Relaxed structures from a DFT study of the etch step (*Ge)(*Si)(*SiH)SiF + HF(g) + H2O(g) → (*Ge)(*SiH)SiF2 + *SiH + H2O(g) (HF breaking the Si-Si back bond, with H2O as the proton's relay; Ge in place of one of the site's Si neighbours) on Si(100)-(2×1), with one H on each dimer atom

They can include metastable forms and reference structures, such as a clean host or a free molecule. Learned potentials proposed many of the starting structures, and made any amorphous part.

A slab (F2GeH26OSi55), relaxed in r2SCAN+rVV10 with the first 32 atoms held:
85
Lattice="10.8715 0 0 0 10.8715 0 0 0 25" pbc="T T F"
H 0.806 0.806 6.005
H 6.239 0.804 6
H 1.912 1.912 6.005
H 7.35 1.914 6
H 3.524 3.524 6.005
H 8.957 3.522 6
H 4.63 4.63 6.005
H 10.068 4.632 6
H 0.804 6.239 6
H 6.242 6.242 6.005
H 7.348 7.348 6.005
H 1.914 7.35 6
H 3.522 8.957 6
H 8.959 8.959 6.005
H 4.632 10.068 6
H 10.066 10.066 6.005
Si 0 0 6.928
Si 5.436 0 6.928
Si 2.718 2.718 6.928
Si 8.154 2.718 6.928
Si 0 5.436 6.928
Si 5.436 5.436 6.928
Si 2.718 8.154 6.928
Si 8.154 8.154 6.928
Si 4.077 1.359 8.287
Si 9.513 1.359 8.287
Si 1.359 4.077 8.287
Si 6.795 4.077 8.287
Si 4.077 6.795 8.287
Si 9.513 6.795 8.287
Si 1.359 9.513 8.287
Si 6.795 9.513 8.287
Si 8.131 0.022 9.643
Si 5.461 2.694 9.644
Si 10.851 2.741 9.642
Si 8.171 5.415 9.642
Si 2.696 5.458 9.644
Si 0.023 8.133 9.642
Si 5.411 8.176 9.644
Si 2.741 10.848 9.644
Si 1.358 1.358 10.92
Si 4.08 4.077 10.918
Si 6.787 6.792 10.923
Si 9.514 9.515 10.918
Si 6.795 1.354 11.085
Si 9.511 4.079 11.074
Si 1.366 6.805 11.08
Si 4.072 9.507 11.085
Si 2.734 2.706 12.228
Si 5.429 5.432 12.248
Si 8.149 8.157 12.229
Si 0.008 10.864 12.24
Si 8.165 2.713 12.477
Si 10.853 5.463 12.459
Si 2.717 8.156 12.499
Si 5.435 10.861 12.484
Si 9.588 1.275 13.722
Si 4 1.418 13.724
Ge 1.413 4.016 13.741
Si 6.739 4.146 13.716
Si 9.436 6.884 13.719
Si 6.87 9.432 13.727
Si 1.286 9.588 13.744
Si 4.16 6.737 13.752
Si 4.968 3.19 14.929
Si 3.283 4.903 14.924
Si 7.662 5.936 14.937
Si 8.657 10.361 14.941
Si 2.212 0.503 14.96
Si 0.495 2.181 14.964
Si 5.965 7.639 14.956
Si 10.364 8.664 14.952
F 2.809 8.3 15.971
H 5.319 2.834 16.337
H 8.047 5.554 16.33
H 10.717 8.279 16.349
H 8.275 10.746 16.334
H 2.594 0.168 16.36
H 0.113 2.564 16.356
H 5.621 8.006 16.361
F 2.89 5.217 16.486
H 2.661 7.977 16.873
H 2.599 6.369 17.901
O 2.454 7.274 18.217
H 3.163 7.453 18.841

A slab (F2GeH26OSi55), relaxed in r2SCAN+rVV10 with the first 32 atoms held:
85
Lattice="10.8715 0 0 0 10.8715 0 0 0 25" pbc="T T F"
H 0.806 0.806 6.005
H 6.239 0.804 6
H 1.912 1.912 6.005
H 7.35 1.914 6
H 3.524 3.524 6.005
H 8.957 3.522 6
H 4.63 4.63 6.005
H 10.068 4.632 6
H 0.804 6.239 6
H 6.242 6.242 6.005
H 7.348 7.348 6.005
H 1.914 7.35 6
H 3.522 8.957 6
H 8.959 8.959 6.005
H 4.632 10.068 6
H 10.066 10.066 6.005
Si 0 0 6.928
Si 5.436 0 6.928
Si 2.718 2.718 6.928
Si 8.154 2.718 6.928
Si 0 5.436 6.928
Si 5.436 5.436 6.928
Si 2.718 8.154 6.928
Si 8.154 8.154 6.928
Si 4.077 1.359 8.287
Si 9.513 1.359 8.287
Si 1.359 4.077 8.287
Si 6.795 4.077 8.287
Si 4.077 6.795 8.287
Si 9.513 6.795 8.287
Si 1.359 9.513 8.287
Si 6.795 9.513 8.287
Si 8.132 0.022 9.643
Si 5.46 2.694 9.643
Si 10.852 2.744 9.643
Si 8.176 5.415 9.641
Si 2.695 5.457 9.647
Si 0.023 8.131 9.644
Si 5.41 8.175 9.641
Si 2.738 10.85 9.643
Si 1.362 1.364 10.922
Si 4.077 4.072 10.922
Si 6.791 6.794 10.917
Si 9.512 9.512 10.92
Si 6.797 1.358 11.082
Si 9.525 4.092 11.077
Si 1.356 6.794 11.086
Si 4.064 9.501 11.078
Si 0.004 0.001 12.233
Si 2.725 2.715 12.245
Si 5.44 5.428 12.236
Si 8.151 8.15 12.234
Si 8.175 2.727 12.462
Si 10.859 5.462 12.497
Si 2.708 8.145 12.497
Si 5.427 10.855 12.464
Si 9.592 1.296 13.71
Si 4.006 1.405 13.712
Si 6.753 4.15 13.708
Si 4.16 6.718 13.735
Si 9.429 6.887 13.747
Si 6.854 9.435 13.707
Si 1.268 9.582 13.736
Ge 1.427 4.021 13.793
Si 2.212 0.493 14.945
Si 5.005 3.157 14.91
Si 3.34 4.873 14.945
Si 5.953 7.643 14.942
Si 10.306 8.714 14.939
Si 8.617 10.406 14.911
Si 0.492 2.175 14.986
Si 7.653 5.937 14.957
F 0.374 5.843 16.205
H 2.603 0.099 16.337
H 5.364 2.802 16.316
H 5.565 8.026 16.336
H 8.244 10.784 16.307
H 0.106 2.523 16.383
H 8.017 5.556 16.351
H 1.006 6.525 16.414
H 10.602 8.429 16.371
F 3.129 5.21 16.525
O 2.189 7.647 16.59
H 2.924 7.206 17.031
H 2.03 8.479 17.046

A slab (F2GeH26OSi55), relaxed in r2SCAN+rVV10 with the first 32 atoms held:
85
Lattice="10.8715 0 0 0 10.8715 0 0 0 25" pbc="T T F"
H 0.806 0.806 6.005
H 6.239 0.804 6
H 1.912 1.912 6.005
H 7.35 1.914 6
H 3.524 3.524 6.005
H 8.957 3.522 6
H 4.63 4.63 6.005
H 10.068 4.632 6
H 0.804 6.239 6
H 6.242 6.242 6.005
H 7.348 7.348 6.005
H 1.914 7.35 6
H 3.522 8.957 6
H 8.959 8.959 6.005
H 4.632 10.068 6
H 10.066 10.066 6.005
Si 0 0 6.928
Si 5.436 0 6.928
Si 2.718 2.718 6.928
Si 8.154 2.718 6.928
Si 0 5.436 6.928
Si 5.436 5.436 6.928
Si 2.718 8.154 6.928
Si 8.154 8.154 6.928
Si 4.077 1.359 8.287
Si 9.513 1.359 8.287
Si 1.359 4.077 8.287
Si 6.795 4.077 8.287
Si 4.077 6.795 8.287
Si 9.513 6.795 8.287
Si 1.359 9.513 8.287
Si 6.795 9.513 8.287
Si 8.132 0.022 9.642
Si 5.46 2.694 9.643
Si 10.851 2.745 9.644
Si 8.178 5.414 9.641
Si 2.694 5.457 9.648
Si 0.024 8.13 9.645
Si 5.409 8.175 9.642
Si 2.737 10.85 9.642
Si 1.361 1.364 10.921
Si 4.077 4.072 10.921
Si 6.793 6.794 10.914
Si 9.512 9.512 10.919
Si 6.799 1.359 11.081
Si 9.527 4.094 11.081
Si 1.355 6.791 11.089
Si 4.061 9.5 11.079
Si 0 0.004 12.232
Si 2.727 2.711 12.244
Si 5.445 5.425 12.232
Si 8.147 8.153 12.231
Si 8.175 2.728 12.463
Si 10.861 5.461 12.505
Si 2.705 8.144 12.497
Si 5.426 10.857 12.46
Si 9.586 1.293 13.713
Si 4.014 1.411 13.711
Si 6.747 4.144 13.709
Si 4.159 6.709 13.723
Si 9.426 6.897 13.743
Si 6.856 9.443 13.704
Si 1.255 9.576 13.733
Ge 1.44 4.016 13.795
Si 2.216 0.489 14.928
Si 4.996 3.166 14.922
Si 7.65 5.936 14.946
Si 5.953 7.642 14.923
Si 8.617 10.404 14.918
Si 0.494 2.168 14.982
Si 3.332 4.892 14.97
Si 10.306 8.709 14.963
F 1.275 6.666 15.469
H 1.768 7.205 16.12
H 2.613 0.093 16.324
H 5.378 2.786 16.315
H 8.012 5.565 16.345
H 5.57 8.025 16.324
H 8.22 10.799 16.303
H 0.119 2.506 16.386
H 10.597 8.442 16.398
F 3.173 5.24 16.546
H 2.705 8.976 16.741
O 2.602 8.059 17.031
H 3.491 7.686 17.073

A slab (F2GeH26OSi55), relaxed in r2SCAN+rVV10 with the first 32 atoms held:
85
Lattice="10.8715 0 0 0 10.8715 0 0 0 25" pbc="T T F"
H 0.806 0.806 6.005
H 6.239 0.804 6
H 1.912 1.912 6.005
H 7.35 1.914 6
H 3.524 3.524 6.005
H 8.957 3.522 6
H 4.63 4.63 6.005
H 10.068 4.632 6
H 0.804 6.239 6
H 6.242 6.242 6.005
H 7.348 7.348 6.005
H 1.914 7.35 6
H 3.522 8.957 6
H 8.959 8.959 6.005
H 4.632 10.068 6
H 10.066 10.066 6.005
Si 0 0 6.928
Si 5.436 0 6.928
Si 2.718 2.718 6.928
Si 8.154 2.718 6.928
Si 0 5.436 6.928
Si 5.436 5.436 6.928
Si 2.718 8.154 6.928
Si 8.154 8.154 6.928
Si 4.077 1.359 8.287
Si 9.513 1.359 8.287
Si 1.359 4.077 8.287
Si 6.795 4.077 8.287
Si 4.077 6.795 8.287
Si 9.513 6.795 8.287
Si 1.359 9.513 8.287
Si 6.795 9.513 8.287
Si 8.127 0.022 9.643
Si 5.46 2.689 9.643
Si 10.852 2.74 9.644
Si 8.174 5.414 9.64
Si 2.698 5.457 9.643
Si 0.023 8.134 9.64
Si 5.411 8.178 9.646
Si 2.74 10.853 9.647
Si 1.364 1.366 10.929
Si 4.077 4.07 10.916
Si 6.796 6.796 10.919
Si 9.511 9.513 10.915
Si 6.78 1.341 11.088
Si 9.507 4.075 11.074
Si 1.37 6.807 11.074
Si 4.08 9.52 11.089
Si 10.87 0 12.231
Si 2.74 2.71 12.25
Si 5.445 5.42 12.227
Si 8.146 8.166 12.237
Si 10.86 5.464 12.447
Si 8.149 2.701 12.464
Si 2.725 8.164 12.488
Si 5.428 10.86 12.52
Si 9.568 1.272 13.713
Ge 1.411 4.034 13.749
Si 6.727 4.124 13.71
Si 4.186 6.737 13.711
Si 9.442 6.873 13.703
Si 1.286 9.6 13.729
Si 3.992 1.425 13.768
Si 6.866 9.42 13.759
Si 0.452 2.207 14.949
Si 3.281 4.949 14.921
Si 7.687 5.894 14.914
Si 10.36 8.663 14.929
Si 2.162 0.539 14.963
Si 4.953 3.21 14.964
Si 6.001 7.588 14.953
Si 8.655 10.363 14.957
F 4.754 10.161 16.183
H 0.066 2.578 16.342
H 8.075 5.515 16.305
H 10.752 8.276 16.325
H 2.421 0.206 16.39
H 5.322 2.874 16.369
F 2.908 5.454 16.433
H 5.674 7.834 16.381
H 4.12 9.493 16.436
H 8.303 10.744 16.355
H 2.05 8.564 16.723
H 3.073 7.409 16.8
O 2.992 8.373 16.791
